Relaxed surfaces of WTi3Ge4Sb4 (P4mm)

Miller indices refer to the conventional cell with roughly a = 5.2 Å, c = 8.2 Å. A slab's termination, or an adsorbate's site, needn't be the most stable one. Unless it was free, the lattice is the bulk crystal's, which may come from another functional.

A (001) slab (8 Ge, 8 Sb, 6 Ti and 2 W atoms), relaxed in r2SCAN with the first 8 atoms held:
24
Lattice="5.2234 0 0 0 5.2234 0 0 0 29.1769" pbc="T T F"
W 0 0 12.485
Ti 2.612 2.612 12.534
Sb 2.612 0 13.654
Sb 0 2.612 13.654
Sb 0 0 15.523
Sb 2.612 2.612 15.543
Ti 2.612 0 16.656
Ti 0 2.612 16.656
Sb 0 0 7.344
Sb 2.612 2.612 7.486
Ti 2.612 0 8.491
Ti 0 2.612 8.491
Ge 1.304 1.304 10.528
Ge 3.92 1.304 10.528
Ge 1.304 3.92 10.528
Ge 3.92 3.92 10.528
Ge 1.307 1.307 18.646
Ge 3.916 1.307 18.646
Ge 1.307 3.916 18.646
Ge 3.916 3.916 18.646
W 0 0 20.542
Ti 2.612 2.612 20.769
Sb 2.612 0 21.802
Sb 0 2.612 21.802
